Relaxed structures: P42/mnm SnO2(110) on Ibam Ba2ZnAs2(010)

2 cells of SnO2(110) on 1 of Ba2ZnAs2(010), with [001] along [001]; the film is strained by +2.4% and +2.1% in the plane and −0.6% along its normal. The learned potential PET-MAD placed the film on the substrate, for up to three pairs of terminations. DFT then relaxed up to 6 Å on each side of the interface, with the rest of the substrate held and the rest of the film rigid, and the same atoms of each slab alone.

The interface (16 As, 16 Ba, 48 O, 24 Sn and 8 Zn atoms), relaxed in r2SCAN+rVV10:
112
Lattice="6.543 0 0 0 6.8807 0 0 0 60.48" pbc="T T F"
Ba 3.272 1.462 7.66
Ba 6.541 5.43 7.657
As 0 2.061 8.108
As 3.267 4.833 8.108
Zn 1.639 3.448 9.554
Zn 4.907 3.45 9.555
As 3.272 2.05 10.94
As 0 4.838 10.941
Ba 0 1.338 11.397
Ba 3.27 5.554 11.398
Ba 3.272 2.097 14.343
Ba 0 4.784 14.343
As 0 1.385 14.766
As 3.272 5.495 14.766
Zn 1.636 0 16.212
Zn 4.907 0 16.212
As 3.272 1.385 17.657
As 0 5.495 17.657
Ba 0 2.097 18.08
Ba 3.272 4.784 18.08
Ba 3.272 1.343 21.061
Ba 0 5.537 21.061
As 0 2.055 21.484
As 3.272 4.826 21.484
Zn 1.636 3.44 22.93
Zn 4.907 3.44 22.93
As 3.272 2.055 24.375
As 0 4.826 24.375
Ba 0 1.343 24.799
Ba 3.272 5.537 24.799
Ba 3.356 2.096 27.782
Ba 0.085 4.776 27.781
As 0.095 1.392 28.177
As 3.367 5.479 28.177
Zn 1.742 6.871 29.65
Zn 5.014 6.879 29.649
As 3.379 1.319 31.001
As 0.108 5.549 31
Ba 0.128 2.106 31.651
Ba 3.4 4.762 31.652
O 1.828 3.431 33.496
O 5.099 3.434 33.495
O 0.195 1.314 34.544
O 3.468 5.551 34.544
Sn 1.837 0 34.84
O 3.477 1.284 34.774
Sn 3.469 3.368 34.78
Sn 0.197 3.497 34.781
O 0.204 5.58 34.774
Sn 5.109 6.865 34.842
O 1.836 3.428 36.099
O 5.107 3.436 36.1
O 1.839 6.875 36.857
O 5.111 6.87 36.858
O 0.203 2.091 38.134
O 3.476 2.096 38.142
O 0.204 4.768 38.142
O 3.475 4.773 38.136
Sn 1.84 3.431 38.15
Sn 5.111 3.432 38.15
Sn 0.204 6.868 38.174
Sn 3.475 6.877 38.174
O 1.84 6.873 39.432
O 5.111 6.873 39.432
O 1.84 3.431 40.198
O 5.111 3.431 40.198
O 0.203 1.317 41.486
O 3.475 1.317 41.486
Sn 0.204 3.432 41.485
Sn 3.475 3.432 41.485
O 0.203 5.547 41.485
O 3.474 5.547 41.485
Sn 1.839 6.873 41.485
Sn 5.111 6.873 41.485
O 1.84 3.433 42.772
O 5.111 3.433 42.772
O 1.84 6.871 43.537
O 5.111 6.871 43.537
O 0.203 2.107 44.824
O 3.474 2.107 44.824
Sn 1.839 3.432 44.824
Sn 5.111 3.432 44.824
O 0.203 4.757 44.826
O 3.475 4.757 44.826
Sn 0.204 6.872 44.825
Sn 3.475 6.872 44.825
O 1.84 6.873 46.111
O 5.111 6.873 46.111
O 1.84 3.431 46.877
O 5.111 3.431 46.877
O 0.204 1.331 48.149
O 3.475 1.331 48.149
Sn 0.204 3.428 48.115
Sn 3.475 3.428 48.115
O 0.203 5.526 48.148
O 3.475 5.526 48.148
Sn 1.839 6.869 48.193
Sn 5.111 6.869 48.193
O 1.839 3.431 49.419
O 5.111 3.431 49.419
O 1.841 6.868 50.23
O 5.112 6.868 50.23
Sn 1.838 3.427 51.416
Sn 5.109 3.427 51.416
O 0.203 2.162 51.658
O 3.474 2.162 51.658
O 0.202 4.692 51.659
O 3.474 4.692 51.659
Sn 0.203 6.869 51.66
Sn 3.474 6.869 51.66
O 1.837 6.872 52.805
O 5.109 6.872 52.805

The strained slab of P42/mnm SnO2(110) alone (48 O and 24 Sn atoms), relaxed in r2SCAN+rVV10:
72
Lattice="6.543 0 0 0 6.8807 0 0 0 33.6" pbc="T T F"
O 1.856 3.431 7.152
O 5.127 3.431 7.152
O 0.22 1.258 8.313
O 3.491 1.258 8.312
Sn 0.22 3.431 8.296
Sn 3.491 3.431 8.296
O 0.22 5.605 8.313
O 3.492 5.605 8.313
Sn 1.856 6.871 8.544
Sn 5.127 6.872 8.544
O 1.856 3.431 9.73
O 5.128 3.432 9.73
O 1.856 6.872 10.532
O 5.128 6.872 10.532
O 0.221 2.085 11.806
O 3.492 2.085 11.806
Sn 1.857 3.432 11.761
Sn 5.128 3.432 11.761
O 0.221 4.779 11.806
O 3.492 4.779 11.808
Sn 0.221 6.872 11.839
Sn 3.492 6.872 11.839
O 1.857 6.874 13.078
O 5.128 6.874 13.078
O 1.856 3.432 13.843
O 5.128 3.432 13.843
O 0.22 1.318 15.132
O 3.492 1.318 15.132
Sn 0.221 3.433 15.131
Sn 3.492 3.433 15.131
O 0.22 5.548 15.13
O 3.491 5.548 15.13
Sn 1.856 6.874 15.13
Sn 5.127 6.874 15.13
O 1.857 3.434 16.418
O 5.128 3.434 16.418
O 1.856 6.872 17.183
O 5.128 6.872 17.183
O 0.22 2.108 18.47
O 3.491 2.108 18.47
Sn 1.856 3.433 18.47
Sn 5.127 3.433 18.47
O 0.22 4.758 18.471
O 3.492 4.758 18.471
Sn 0.221 6.873 18.47
Sn 3.492 6.873 18.47
O 1.857 6.874 19.757
O 5.128 6.874 19.757
O 1.856 3.432 20.522
O 5.128 3.432 20.522
O 0.22 1.332 21.795
O 3.492 1.332 21.795
Sn 0.22 3.429 21.761
Sn 3.492 3.429 21.761
O 0.22 5.527 21.794
O 3.491 5.527 21.794
Sn 1.856 6.87 21.838
Sn 5.127 6.87 21.838
O 1.856 3.432 23.065
O 5.128 3.432 23.065
O 1.858 6.869 23.876
O 5.129 6.869 23.876
Sn 1.854 3.428 25.062
Sn 5.126 3.428 25.062
O 0.22 2.163 25.304
O 3.491 2.163 25.304
O 0.219 4.693 25.305
O 3.49 4.693 25.305
Sn 0.219 6.87 25.306
Sn 3.491 6.87 25.306
O 1.854 6.873 26.45
O 5.126 6.873 26.45
